Relaxed structures from a DFT study of a vacancy of Y in Y2O3 (Ia-3); on the Y site with 6 O at a mean 2.28 Å

They can include metastable forms, forms that only their symmetry keeps from distorting, and reference structures, such as a clean host or a free molecule. Many lattices were held, and may come from another functional. Learned potentials proposed many of the starting structures, and made any amorphous part.

A supercell with the defect (96 O and 63 Y atoms, net moment 1 μB), relaxed in HSE06:
159
Lattice="0 -10.6089 -10.6089 -10.6089 10.6089 0 10.6089 0 -10.6089" pbc="T T T"
Y 5.305 -5.299 -21.205
O 6.767 -6.684 -20.164
O 9.526 -9.125 -19.814
O 1.376 -1.071 -19.679
Y 7.606 -5.304 -18.566
Y -2.286 0.005 -18.587
Y 5.301 -2.643 -18.243
Y -0.006 2.65 -18.23
O 9.21 -6.361 -17.4
O 3.924 -4.268 -17.41
O 1.382 1.046 -17.411
O 6.345 -6.801 -17.284
O 1.042 -3.82 -17.288
O -1.029 -1.487 -17.285
O 6.767 -3.924 -16.967
O 3.806 -1.383 -17.011
O -1.498 1.372 -16.926
Y 7.963 -7.614 -15.916
Y -0.007 -5.313 -15.89
Y 5.305 -5.31 -15.926
Y 2.651 -3.004 -15.923
Y -2.599 -2.337 -15.927
Y 0.014 0.002 -15.912
Y 2.649 2.308 -15.918
O -1.467 -3.926 -14.861
O 9.123 -3.917 -14.889
O 1.506 -1.385 -14.869
O 3.849 -6.829 -14.817
O -3.901 1.376 -14.846
O -4.186 -1.532 -14.563
O 4.259 -3.855 -14.544
O 6.321 -1.495 -14.548
O 1.05 1.487 -14.533
O -1.05 3.807 -14.534
O 6.696 -6.336 -14.412
O 1.398 -4.266 -14.428
O -1.365 -1.042 -14.414
O 3.923 1.044 -14.429
O -6.384 0.433 -13.756
Y 0.017 -2.656 -13.602
Y 5.406 -7.858 -13.52
Y -2.272 -5.343 -13.255
Y -2.99 0 -13.261
Y 2.315 0 -13.261
Y 7.588 0 -13.261
Y -2.272 5.343 -13.268
Y 3.006 -5.319 -13.247
Y -5.203 -2.752 -13.003
Y 0.069 -8.03 -12.892
Y 5.302 -2.657 -12.917
Y 0.017 2.656 -12.921
O -6.383 -0.437 -12.764
O 1.4 -6.309 -12.095
O -3.913 -4.274 -12.111
O 6.678 -4.265 -12.108
O 3.923 -1.044 -12.094
O -1.364 1.041 -12.109
O 1.398 4.265 -12.095
O 4.293 -6.774 -11.967
O -1.051 -3.806 -11.989
O 1.05 -1.487 -11.989
O -4.186 1.532 -11.96
O 6.32 1.495 -11.975
O 4.259 3.855 -11.978
O -1.063 6.772 -12.002
O 3.812 -3.924 -11.657
O -3.901 -1.377 -11.677
O 6.775 -1.385 -11.651
O 1.506 1.384 -11.653
O -1.467 3.925 -11.662
O -1.486 -6.692 -11.634
O 1.308 -9.067 -11.38
Y 2.626 -7.598 -10.591
Y 0.001 -5.31 -10.61
Y -2.646 -2.995 -10.607
Y -8.08 -2.367 -10.556
Y 2.649 -2.309 -10.604
Y 0.014 -0.002 -10.611
Y 5.299 -0.005 -10.598
Y -2.599 2.336 -10.596
Y 7.968 2.296 -10.611
Y 2.651 3.004 -10.6
Y -5.301 5.323 -10.59
Y -0.007 5.313 -10.633
Y -2.637 7.614 -10.624
Y -5.224 0.105 -10.537
O 1.483 -3.914 -9.571
O -1.498 -1.372 -9.596
O -6.751 1.403 -9.564
O -3.797 3.932 -9.561
O 3.806 1.384 -9.511
O 1.496 6.666 -9.546
O -1.515 9.211 -9.535
O -6.349 -1.456 -9.357
O 1.033 -6.757 -9.198
O -4.264 -3.808 -9.24
O 4.256 -1.5 -9.222
O -1.029 1.487 -9.238
O 1.042 3.82 -9.234
O -4.24 6.795 -9.233
O -1.4 -4.248 -9.123
O 1.381 -1.046 -9.112
O 6.664 1.043 -9.093
O -3.906 1.063 -9.115
O -6.667 4.276 -9.094
O 3.925 4.268 -9.113
O -1.369 6.338 -9.126
Y -0.006 -2.65 -8.293
Y 5.301 2.643 -8.28
Y -5.301 2.688 -8.288
Y -0.025 7.961 -8.289
Y 2.293 -5.304 -7.957
Y -7.618 0.018 -7.982
Y -2.98 5.304 -7.957
Y 2.297 5.305 -7.957
Y -2.286 -0.005 -7.936
Y 2.991 -0.018 -7.932
Y -0.026 2.648 -7.625
Y -5.301 7.921 -7.626
O -3.945 -1.042 -6.821
O 1.376 1.071 -6.844
O -1.369 4.27 -6.788
O -6.667 6.332 -6.819
O -3.907 9.545 -6.798
O 1.033 -3.852 -6.715
O -1.083 -1.484 -6.709
O -6.353 1.5 -6.691
O -4.24 3.814 -6.682
O 4.26 1.456 -6.557
O -1.515 1.398 -6.379
O 1.496 3.944 -6.368
O -3.797 6.677 -6.353
O 3.858 -1.402 -6.35
O -9.125 3.915 -6.343
Y 2.528 2.367 -5.358
Y -5.224 10.504 -5.377
Y 0.001 -5.299 -5.304
Y -2.641 -2.296 -5.303
Y -5.31 0.005 -5.316
Y -2.637 2.995 -5.29
Y -5.301 5.286 -5.323
Y -7.983 7.598 -5.322
Y 0.032 0.021 -5.238
O 1.308 -1.542 -4.533
O -3.834 1.385 -4.262
O -6.797 3.923 -4.256
O 0.982 1.678 -4.066
O -1.063 3.837 -3.913
O -6.316 6.774 -3.946
O -1.416 -1.024 -3.808
O -3.93 4.265 -3.805
O -9.21 6.309 -3.818
Y 0.069 -2.579 -3.022
Y -5.307 2.657 -2.997
Y -7.603 5.319 -2.667
O -1.415 1.024 -1.497
O -9.627 8.931 -1.239
O -6.759 6.828 -1.098
Y 0.032 -0.021 -0.067
